Relaxed crystal structures

CdS (P42/mnm), relaxed in r2SCAN+rVV10:
{"group": "P4_2/mnm", "cell": {"a": 7.077, "c": 4.196}, "sites": [["Cd", "4f", 0.1783, 0.1783, 0], ["S", "4g", 0.1852, 0.8148, 0]]}

CdS (R-3), relaxed in r2SCAN+rVV10:
{"group": "R-3", "cell": {"a": 17.076, "c": 4.076}, "sites": [["Cd", "18f", 0.2498, 0.2008, 0.2274], ["S", "18f", 0.2445, 0.0502, 0.2709]]}

CdS (Imm2), relaxed in r2SCAN+rVV10:
{"group": "Imm2", "cell": {"a": 29.239, "b": 4.154, "c": 17.189}, "sites": [["Cd", "2a", 0, 0, 0], ["S", "2b", 0, 0.5, 0.0779], ["Cd", "4c", 0.432, 0, 0.6755], ["Cd", "4c", 0.4122, 0, 0.0062], ["Cd", "4c", 0.4096, 0, 0.3359], ["S", "4c", 0.0635, 0, 0.2544], ["S", "4c", 0.0664, 0, 0.5753], ["S", "4c", 0.0688, 0, 0.9048], ["Cd", "4c", 0.1401, 0, -0.0021], ["Cd", "4c", 0.138, 0, 0.319], ["Cd", "4c", 0.1414, 0, 0.6453], ["S", "4c", 0.362, 0, 0.579], ["S", "4c", 0.3524, 0, 0.9044], ["S", "4c", 0.3532, 0, 0.2319], ["Cd", "4c", 0.2877, 0, 0.6558], ["Cd", "4c", 0.2809, 0, -0.0136], ["Cd", "4c", 0.2827, 0, 0.3213], ["S", "4c", 0.2123, 0, 0.2398], ["S", "4c", 0.2168, 0, 0.5712], ["S", "4c", 0.2085, 0, 0.9053]]}

CdS (P63/mmc), relaxed in r2SCAN+rVV10:
{"group": "P6_3/mmc", "cell": {"a": 4.395, "c": 5.7}, "sites": [["Cd", "2c", "1/3", "2/3", 0.25], ["S", "2d", "1/3", "2/3", 0.75]]}

CdS (C2/m), relaxed in r2SCAN+rVV10:
{"group": "C2/m", "cell": {"a": 21.831, "b": 4.227, "c": 6.719, "beta": 89.27}, "sites": [["Cd", "4i", 0.0588, 0, 0.1752], ["S", "4i", 0.9421, 0, 0.2081], ["S", "4i", 0.6086, 0, 0.2976], ["Cd", "4i", 0.3895, 0, 0.3235], ["Cd", "4i", 0.7178, 0, 0.1785], ["S", "4i", 0.2791, 0, 0.2193]]}

CdS (C2/m), relaxed in r2SCAN+rVV10:
{"group": "C2/m", "cell": {"a": 21.341, "b": 4.251, "c": 19.977, "beta": 120.52}, "sites": [["S", "4i", 0.4275, 0, 0.077], ["Cd", "4i", 0.6495, 0, 0.0702], ["Cd", "4i", 0.0007, 0, 0.1222], ["S", "4i", 0.1156, 0, 0.113], ["S", "4i", 0.0707, 0, 0.2714], ["Cd", "4i", 0.1853, 0, 0.2617], ["Cd", "4i", 0.5561, 0, 0.3311], ["S", "4i", 0.7588, 0, 0.3191], ["S", "4i", 0.7844, 0, 0.1264], ["Cd", "4i", 0.3546, 0, 0.1432], ["Cd", "4i", 0.8544, 0, 0.2806], ["S", "4i", 0.4246, 0, 0.2976], ["Cd", "4i", 0.7833, 0, 0.4564], ["S", "4i", 0.6646, 0, 0.4674]]}

CdS (C2/m), relaxed in r2SCAN+rVV10:
{"group": "C2/m", "cell": {"a": 21.46, "b": 4.25, "c": 25.978, "beta": 112.77}, "sites": [["Cd", "4i", 0.0826, 0, 0.0511], ["S", "4i", 0.9668, 0, 0.0568], ["S", "4i", 0.6487, 0, 0.086], ["Cd", "4i", 0.4328, 0, 0.0915], ["Cd", "4i", 0.7392, 0, 0.0479], ["S", "4i", 0.3067, 0, 0.0627], ["S", "4i", 0.4885, 0, 0.1973], ["Cd", "4i", 0.7078, 0, 0.1919], ["Cd", "4i", 0.0548, 0, 0.231], ["S", "4i", 0.17, 0, 0.2235], ["S", "4i", 0.1049, 0, 0.3377], ["Cd", "4i", 0.22, 0, 0.3304], ["Cd", "4i", 0.5791, 0, 0.3787], ["S", "4i", 0.7861, 0, 0.3705], ["S", "4i", 0.8347, 0, 0.2294], ["Cd", "4i", 0.4021, 0, 0.2401], ["Cd", "4i", 0.8847, 0, 0.3404], ["S", "4i", 0.4523, 0, 0.3516], ["Cd", "4i", 0.7897, 0, 0.4688], ["S", "4i", 0.6697, 0, 0.4763]]}

CdS (C2/m), relaxed in r2SCAN+rVV10:
{"group": "C2/m", "cell": {"a": 50.482, "b": 4.174, "c": 13.582, "beta": 90.09}, "sites": [["Cd", "4i", 0.0274, 0, 0.1678], ["Cd", "4i", 0.0266, 0, 0.667], ["S", "4i", 0.0238, 0, 0.3566], ["S", "4i", 0.023, 0, 0.8564], ["Cd", "4i", 0.5455, 0, 0.9176], ["Cd", "4i", 0.5464, 0, 0.4168], ["S", "4i", 0.5495, 0, 0.1043], ["S", "4i", 0.5488, 0, 0.6037], ["Cd", "4i", 0.5973, 0, 0.1648], ["Cd", "4i", 0.5963, 0, 0.6695], ["S", "4i", 0.5941, 0, 0.3529], ["S", "4i", 0.5931, 0, 0.856], ["Cd", "4i", 0.1159, 0, 0.9158], ["Cd", "4i", 0.1145, 0, 0.4249], ["S", "4i", 0.1206, 0, 0.1063], ["S", "4i", 0.1191, 0, 0.6109], ["S", "4i", 0.1657, 0, 0.8818], ["S", "4i", 0.1652, 0, 0.3983], ["Cd", "4i", 0.1708, 0, 0.0657], ["Cd", "4i", 0.1704, 0, 0.5965], ["S", "4i", 0.6909, 0, 0.1417], ["S", "4i", 0.6947, 0, 0.6324], ["Cd", "4i", 0.6885, 0, 0.8127], ["Cd", "4i", 0.6749, 0, 0.3127], ["S", "4i", 0.7341, 0, 0.897], ["Cd", "4i", 0.7391, 0, 0.0921]]}
